Relaxed structures: Pnma Co2Si(100) on Fm-3m NbC(100)

2 cells of Co2Si(100) on 5 of NbC(100), with [010] along [01-3]; the film is strained by +1.3% and −3.3% in the plane and +1.1% along its normal. The learned potential PET-MAD placed the film on the substrate, for up to three pairs of terminations. DFT then relaxed up to 6 Å on each side of the interface, with the rest of the substrate held and the rest of the film rigid, and the same atoms of each slab alone.

The interface (30 C, 40 Co, 30 Nb and 20 Si atoms), relaxed in r2SCAN+rVV10:
120
Lattice="3.1643 6.3287 0 -6.3287 3.1643 0 0 0 38.4" pbc="T T F"
C -6.325 3.164 7.139
C -3.161 3.164 7.139
C 0.004 3.164 7.139
C -3.161 6.329 7.139
C 0.004 6.329 7.139
Nb -1.579 1.585 7.356
Nb -4.743 4.749 7.356
Nb -1.579 4.749 7.356
Nb 1.586 4.749 7.356
Nb -1.579 7.913 7.356
C -1.58 1.581 9.421
C -4.745 4.746 9.421
C -1.58 4.746 9.421
C 1.584 4.746 9.421
C -1.58 7.91 9.421
Nb -6.327 3.164 9.476
Nb -3.162 3.164 9.476
Nb 0.002 3.164 9.476
Nb -3.162 6.329 9.476
Nb 0.002 6.329 9.476
C 0 0 11.673
Nb -1.582 1.582 11.673
C -3.164 3.164 11.673
C 0 3.164 11.673
Nb -4.746 4.747 11.673
Nb -1.582 4.747 11.673
Nb 1.582 4.747 11.673
C -3.164 6.329 11.673
C 0 6.329 11.673
Nb -1.582 7.911 11.673
C -1.579 1.58 13.908
Nb -6.327 3.164 13.885
Nb -3.165 3.162 13.892
Nb -0.003 3.164 13.896
C -4.747 4.744 13.905
C -1.582 4.745 13.887
C 1.579 4.747 13.916
Nb -3.17 6.323 13.889
Nb -0.001 6.329 13.882
C -1.585 7.91 13.893
Nb -1.568 1.566 16.128
C -3.161 3.159 16.117
Nb -1.58 4.764 16.121
Nb 1.579 4.759 16.134
Nb -1.596 7.901 16.133
C 0.005 3.164 16.16
Nb -4.749 4.737 16.159
C -3.174 6.331 16.155
C -0.001 6.326 16.155
C 3.159 6.327 16.156
Nb -3.106 3.109 18.256
Nb 0.017 3.211 18.331
C -1.596 4.75 18.261
Nb -0.03 6.312 18.339
Nb 3.145 6.297 18.34
Nb -3.208 6.358 18.338
C -1.574 7.907 18.268
C -1.535 1.58 18.392
C -4.731 4.73 18.368
C 1.562 4.765 18.418
Co -2.092 4.777 20.019
Co -1.378 8.062 20.063
Co -0.909 1.694 20.208
Co -4.623 4.281 20.173
Co 1.275 5.029 20.285
Si -2.805 2.878 21.116
Si -0.788 6.044 21.182
Co -3.062 6.857 21.194
Si 1.203 2.914 21.326
Si -3.199 9.184 21.296
Co -0.724 3.815 21.774
Co 0.963 7.061 21.888
Co -2.927 4.864 22.357
Co -1.296 8.125 22.428
Co 0.002 1.53 22.672
Co 1.523 4.748 22.735
Co -2.288 2.655 23.415
Co -0.685 5.811 23.439
Si -4.358 3.701 23.611
Si -2.78 6.844 23.561
Si -0.374 3.683 24.001
Si 1.194 6.854 24.087
Co -4.655 5.833 24.18
Co -3.076 8.983 24.17
Co -2.46 4.728 24.777
Co -0.885 7.887 24.798
Co -0.476 1.767 25.181
Co 1.106 4.91 25.206
Co -4.617 3.83 25.834
Co -3.035 6.994 25.834
Si -2.536 2.783 25.971
Si -0.954 5.948 25.971
Si -4.91 5.952 26.455
Si -3.327 9.116 26.455
Co -0.663 3.826 26.606
Co 0.919 6.99 26.606
Co -2.822 4.906 27.207
Co -1.24 8.07 27.207
Co -0.097 1.567 27.615
Co 1.485 4.731 27.615
Co -2.252 2.643 28.257
Si -4.335 3.686 28.325
Co -0.67 5.807 28.257
Si -2.753 6.85 28.325
Si -0.408 3.7 28.913
Co -4.63 5.811 28.95
Si 1.174 6.864 28.913
Co -3.048 8.975 28.95
Co -2.495 4.743 29.647
Co -0.913 7.907 29.647
Co -0.391 1.714 30.04
Co 1.191 4.878 30.04
Co -4.618 3.828 30.564
Co -3.035 6.993 30.564
Si -2.498 2.766 30.676
Si -0.916 5.931 30.676
Si 1.361 2.818 31.187
Si 2.943 5.982 31.187
Co -0.642 3.818 31.303
Co 0.94 6.982 31.303

The strained slab of Pnma Co2Si(100) alone (40 Co and 20 Si atoms), relaxed in r2SCAN+rVV10:
60
Lattice="3.1643 6.3287 0 -6.3287 3.1643 0 0 0 25.6" pbc="T T F"
Co -2.795 4.882 7.243
Co -1.214 8.048 7.243
Co -0.555 1.781 7.494
Co 1.03 4.951 7.495
Si -2.564 2.789 8.072
Si -0.982 5.954 8.072
Si 1.295 2.838 8.225
Si 2.88 6 8.232
Co -4.646 3.832 8.354
Co -3.065 6.994 8.354
Co -0.731 3.851 8.831
Co 0.851 7.015 8.834
Co -2.854 4.912 9.516
Co -1.273 8.077 9.516
Co -0.119 1.568 9.824
Co 1.462 4.731 9.824
Co -2.297 2.656 10.469
Co -0.715 5.82 10.469
Si -4.383 3.699 10.667
Si -2.801 6.863 10.667
Si -0.402 3.686 11.075
Si 1.18 6.851 11.077
Co -4.684 5.827 11.271
Co -3.102 8.992 11.269
Co -2.476 4.722 11.873
Co -0.894 7.886 11.873
Co -0.515 1.765 12.276
Co 1.067 4.929 12.276
Co -4.645 3.833 12.917
Co -3.062 6.997 12.917
Si -2.563 2.787 13.055
Si -0.981 5.951 13.055
Si 1.391 2.791 13.538
Si 2.974 5.955 13.538
Co -0.691 3.829 13.69
Co 0.891 6.993 13.69
Co -2.85 4.909 14.291
Co -1.267 8.074 14.291
Co -0.125 1.57 14.698
Co 1.457 4.735 14.698
Co -2.279 2.646 15.341
Co -0.697 5.811 15.341
Si -4.363 3.689 15.409
Si -2.781 6.853 15.409
Si -0.436 3.703 15.997
Co -4.658 5.814 16.033
Si 1.147 6.867 15.997
Co -3.076 8.978 16.033
Co -2.523 4.746 16.731
Co -0.941 7.911 16.731
Co -0.419 1.717 17.123
Co 1.163 4.881 17.123
Co -4.645 3.832 17.647
Co -3.063 6.996 17.647
Si -2.525 2.77 17.76
Si -0.943 5.934 17.76
Si 1.333 2.821 18.271
Si 2.916 5.985 18.271
Co -0.67 3.821 18.386
Co 0.912 6.985 18.386

The interface (30 C, 40 Co, 30 Nb and 20 Si atoms), relaxed in r2SCAN+rVV10:
120
Lattice="3.1643 6.3287 0 -6.3287 3.1643 0 0 0 38.4" pbc="T T F"
C -6.325 3.164 6.993
C -3.161 3.164 6.993
C 0.004 3.164 6.993
C -3.161 6.329 6.993
C 0.004 6.329 6.993
Nb -1.579 1.585 7.21
Nb -4.743 4.749 7.21
Nb -1.579 4.749 7.21
Nb 1.586 4.749 7.21
Nb -1.579 7.913 7.21
C -1.58 1.581 9.274
Nb -6.327 3.164 9.33
Nb -3.162 3.164 9.33
Nb 0.002 3.164 9.33
C -4.745 4.746 9.274
C -1.58 4.746 9.274
C 1.584 4.746 9.274
Nb -3.162 6.329 9.33
Nb 0.002 6.329 9.33
C -1.58 7.91 9.274
C 0 0 11.527
Nb -1.582 1.582 11.527
C -3.164 3.164 11.527
C 0 3.164 11.527
Nb -4.746 4.747 11.527
Nb -1.582 4.747 11.527
Nb 1.582 4.747 11.527
C -3.164 6.329 11.527
C 0 6.329 11.527
Nb -1.582 7.911 11.527
Nb -3.16 3.166 13.732
Nb 0.005 3.169 13.749
C 1.582 4.747 13.726
Nb -0.001 0.001 13.754
C -1.582 1.581 13.758
C -1.579 4.747 13.773
C -4.74 4.75 13.758
Nb -3.164 6.334 13.759
Nb 0.002 6.325 13.753
C -1.579 7.914 13.761
Nb 1.59 4.745 15.926
C -0.002 0.009 15.989
Nb -1.589 1.592 16.005
C -3.156 3.168 16.004
C 0.007 3.165 15.993
Nb -4.734 4.742 15.994
Nb -1.596 4.738 16.005
C -3.151 6.342 16.009
C -0.004 6.324 16.018
Nb -1.551 7.925 16.013
Nb 3.108 6.336 18.134
C -1.584 1.566 18.188
Nb -3.146 3.17 18.176
Nb 0.081 3.16 18.156
C 1.582 4.748 18.151
C -4.709 4.767 18.198
Nb -0.014 6.247 18.189
Nb -3.157 6.428 18.157
C -1.596 7.944 18.203
C -1.547 4.713 18.334
Co -2.034 1.316 19.937
Co -4.148 4.974 19.952
Co -1.683 8.27 20.034
Co -1.42 4.219 20.214
Si 2.526 6.082 20.825
Si 0.551 3.186 20.887
Si -3.144 2.973 21.183
Si -1.467 6.291 21.185
Co -3.651 7.102 21.383
Co -5.272 4.082 21.634
Co 0.505 5.292 21.847
Co -1.093 2.035 22.03
Co -2.991 4.938 22.309
Co -1.588 8.191 22.488
Co 1.067 2.904 23.081
Co 2.576 6.075 23.094
Si -0.993 3.973 23.152
Si 0.525 7.146 23.179
Si -3.389 7.097 23.656
Co -2.917 2.925 23.787
Si -5.002 3.956 23.805
Co -1.311 6.083 23.788
Co -0.738 1.83 24.423
Co 0.844 4.987 24.397
Co -3.461 5.188 24.832
Co -1.9 8.323 24.875
Co -1.291 4.082 25.444
Co 0.293 7.249 25.46
Si 0.781 3.046 25.599
Si 2.364 6.211 25.599
Si -3.174 3.046 26.093
Si -1.591 6.21 26.093
Co -5.255 4.093 26.231
Co -3.672 7.257 26.231
Co -1.086 2.005 26.825
Co 0.496 5.169 26.825
Co -3.116 4.996 27.251
Co -1.534 8.161 27.251
Co 1.058 2.91 27.889
Si -1.026 3.953 27.942
Co 2.641 6.074 27.889
Si 0.556 7.117 27.942
Si -4.971 3.947 28.524
Si -3.389 7.112 28.524
Co -2.89 2.906 28.589
Co -1.308 6.071 28.589
Co -0.726 1.825 29.225
Co 0.856 4.99 29.225
Co -3.404 5.142 29.698
Co -1.822 8.306 29.698
Co -1.298 4.089 30.189
Co 0.284 7.254 30.189
Si 0.746 3.067 30.527
Si 2.329 6.232 30.527
Si -3.194 3.061 30.907
Co -5.242 4.084 30.917
Si -1.611 6.225 30.907
Co -3.659 7.248 30.917
Co -1.137 2.03 31.473
Co 0.445 5.195 31.473

The strained slab of Pnma Co2Si(100) alone (40 Co and 20 Si atoms), relaxed in r2SCAN+rVV10:
60
Lattice="3.1643 6.3287 0 -6.3287 3.1643 0 0 0 25.6" pbc="T T F"
Co -3.25 5.105 7.146
Co -1.667 8.269 7.146
Si 1.043 2.959 7.69
Co -1.016 3.989 7.71
Si 2.626 6.123 7.69
Co 0.566 7.153 7.71
Si -2.921 2.963 8.12
Si -1.339 6.128 8.12
Co -4.95 3.977 8.467
Co -3.368 7.142 8.467
Co -0.729 1.867 8.91
Co 0.853 5.032 8.91
Co -2.817 4.889 9.41
Co -1.234 8.053 9.41
Co 1.344 2.808 10.026
Co 2.926 5.973 10.026
Si -0.739 3.85 10.09
Si 0.843 7.014 10.09
Si -4.704 3.855 10.706
Si -3.121 7.019 10.706
Co -2.625 2.815 10.759
Co -1.043 5.98 10.759
Co -0.45 1.727 11.346
Co 1.133 4.891 11.346
Co -3.188 5.076 11.826
Co -1.606 8.24 11.826
Co -1.001 3.98 12.391
Co 0.582 7.144 12.391
Si 1.066 2.946 12.557
Si 2.648 6.11 12.557
Si -2.889 2.946 13.051
Si -1.307 6.11 13.051
Co -4.97 3.993 13.189
Co -3.388 7.157 13.189
Co -0.802 1.904 13.783
Co 0.78 5.069 13.783
Co -2.832 4.896 14.209
Co -1.249 8.06 14.209
Co 1.343 2.81 14.847
Co 2.925 5.974 14.847
Si -0.742 3.853 14.9
Si 0.84 7.017 14.9
Co -2.606 2.806 15.547
Si -4.687 3.847 15.482
Co -1.023 5.971 15.547
Si -3.105 7.011 15.482
Co -0.442 1.725 16.183
Co 1.14 4.889 16.183
Co -3.12 5.041 16.656
Co -1.538 8.206 16.656
Co -1.014 3.989 17.148
Co 0.569 7.153 17.148
Si 1.031 2.967 17.485
Si 2.613 6.131 17.485
Si -2.909 2.961 17.865
Co -4.957 3.983 17.875
Si -1.327 6.125 17.865
Co -3.375 7.148 17.875
Co -0.853 1.93 18.431
Co 0.729 5.094 18.431

The interface (30 C, 40 Co, 30 Nb and 20 Si atoms), relaxed in r2SCAN+rVV10:
120
Lattice="3.1643 6.3287 0 -6.3287 3.1643 0 0 0 38.4" pbc="T T F"
C -6.325 3.164 7.128
C -3.161 3.164 7.128
C 0.004 3.164 7.128
C -3.161 6.329 7.128
C 0.004 6.329 7.128
Nb -1.579 1.585 7.345
Nb -4.743 4.749 7.345
Nb -1.579 4.749 7.345
Nb 1.586 4.749 7.345
Nb -1.579 7.913 7.345
C -1.58 1.581 9.41
C -4.745 4.746 9.41
C -1.58 4.746 9.41
C 1.584 4.746 9.41
C -1.58 7.91 9.41
Nb -6.327 3.164 9.465
Nb -3.162 3.164 9.465
Nb 0.002 3.164 9.465
Nb -3.162 6.329 9.465
Nb 0.002 6.329 9.465
C 0 0 11.662
Nb -1.582 1.582 11.662
C -3.164 3.164 11.662
C 0 3.164 11.662
Nb -4.746 4.747 11.662
Nb -1.582 4.747 11.662
Nb 1.582 4.747 11.662
C -3.164 6.329 11.662
C 0 6.329 11.662
Nb -1.582 7.911 11.662
Nb -0.003 0.013 13.884
C -1.582 1.584 13.902
Nb -3.155 3.156 13.896
Nb 0.006 3.163 13.906
C -4.745 4.744 13.897
C -1.583 4.743 13.896
C 1.58 4.745 13.889
Nb -3.172 6.332 13.895
Nb -0.001 6.314 13.897
C -1.581 7.914 13.88
Nb -1.587 1.566 16.107
C -0.002 3.147 16.109
C -3.159 3.156 16.147
Nb -4.738 4.73 16.132
Nb -1.579 4.726 16.116
Nb 1.579 4.774 16.095
C -3.163 6.323 16.084
C -0.002 6.327 16.087
Nb -1.58 7.938 16.119
C -0.005 0.009 16.163
Nb 0.096 3.129 18.247
Nb -0.083 6.249 18.216
Nb -3.205 6.488 18.207
Nb -3.132 3.07 18.305
C -1.596 7.908 18.254
C 1.551 4.763 18.434
Nb 3.128 6.345 18.375
C -1.645 4.725 18.523
C -4.648 4.759 18.518
C -1.562 1.536 18.626
Co -3.039 4.981 20.06
Co -1.49 8.061 20.053
Co 1.112 4.916 20.346
Si -1.031 4.067 20.372
Si 0.644 7.214 20.424
Co -0.591 1.877 20.627
Si -4.875 3.915 20.605
Si -3.201 7.016 20.971
Co -2.834 2.909 21.445
Co -1.109 6.032 21.469
Co -3.192 9.05 21.808
Co -4.786 5.813 21.857
Co -0.618 3.763 22.54
Si -2.69 4.838 22.631
Co 0.974 6.971 22.58
Si -1.13 7.999 22.643
Si 1.286 4.81 22.938
Si -0.292 1.647 23.049
Co -4.576 3.79 23.262
Co -2.998 6.957 23.283
Co -2.407 2.713 23.891
Co -0.81 5.857 23.885
Co 1.144 2.918 24.284
Co 2.721 6.065 24.268
Co -2.982 4.971 24.914
Co -1.404 8.129 24.915
Si -0.908 3.934 25.061
Si 0.671 7.102 25.064
Si -4.87 3.933 25.54
Si -3.288 7.097 25.54
Co -0.623 1.815 25.679
Co 0.96 4.98 25.679
Co -2.797 2.899 26.306
Co -1.215 6.064 26.306
Co -4.781 5.867 26.691
Co -3.199 9.031 26.691
Co -0.649 3.802 27.325
Co 0.933 6.967 27.325
Si -2.708 4.832 27.49
Si -1.126 7.997 27.49
Si -0.346 1.673 27.916
Si 1.236 4.837 27.916
Co -4.589 3.794 28.116
Co -3.006 6.958 28.116
Co -2.413 2.707 28.748
Co -0.831 5.871 28.748
Co 1.18 2.889 29.056
Co 2.762 6.053 29.056
Co -3.03 4.995 29.747
Co -1.448 8.16 29.747
Co -0.612 1.809 30.252
Si -1 3.98 30.265
Co 0.97 4.973 30.252
Si 0.583 7.145 30.265
Si -4.851 3.929 30.495
Si -3.268 7.094 30.495
Co -2.821 2.913 31.067
Co -1.238 6.077 31.067
Co 1.226 2.87 31.328
Co 2.808 6.034 31.328

The strained slab of Pnma Co2Si(100) alone (40 Co and 20 Si atoms), relaxed in r2SCAN+rVV10:
60
Lattice="3.1643 6.3287 0 -6.3287 3.1643 0 0 0 25.6" pbc="T T F"
Co -2.979 5.001 7.249
Co -1.397 8.165 7.249
Si -0.984 4.004 7.333
Si 0.599 7.168 7.333
Si -4.834 3.951 7.833
Si -3.251 7.115 7.833
Co -0.619 1.843 7.984
Co 0.963 5.008 7.984
Co -2.716 2.892 8.482
Co -1.133 6.056 8.482
Co -4.83 5.927 8.872
Co -3.248 9.091 8.872
Co -0.65 3.837 9.582
Si -2.756 4.889 9.607
Co 0.932 7.001 9.582
Si -1.173 8.054 9.607
Si -0.352 1.71 10.214
Si 1.23 4.875 10.214
Co -4.606 3.837 10.287
Co -3.024 7.001 10.287
Co -2.426 2.748 10.905
Co -0.844 5.912 10.905
Co 1.159 2.933 11.33
Co 2.741 6.097 11.33
Co -2.988 5.004 11.917
Co -1.406 8.168 11.917
Si -0.922 3.974 12.091
Si 0.66 7.138 12.091
Si -4.872 3.967 12.574
Si -3.29 7.131 12.574
Co -0.624 1.849 12.712
Co 0.958 5.014 12.712
Co -2.799 2.933 13.34
Co -1.217 6.098 13.34
Co -4.782 5.901 13.724
Co -3.2 9.065 13.724
Co -0.651 3.836 14.358
Co 0.932 7 14.358
Si -2.709 4.866 14.523
Si -1.127 8.03 14.523
Si -0.347 1.707 14.95
Si 1.235 4.871 14.95
Co -4.59 3.828 15.15
Co -3.008 6.992 15.15
Co -2.415 2.741 15.782
Co -0.833 5.905 15.782
Co 1.179 2.922 16.089
Co 2.761 6.087 16.089
Co -3.032 5.029 16.781
Co -1.45 8.193 16.781
Co -0.614 1.842 17.286
Si -1.001 4.014 17.298
Co 0.969 5.007 17.286
Si 0.581 7.178 17.298
Si -4.852 3.963 17.528
Si -3.27 7.127 17.528
Co -2.822 2.946 18.1
Co -1.24 6.111 18.1
Co 1.224 2.904 18.361
Co 2.806 6.068 18.361
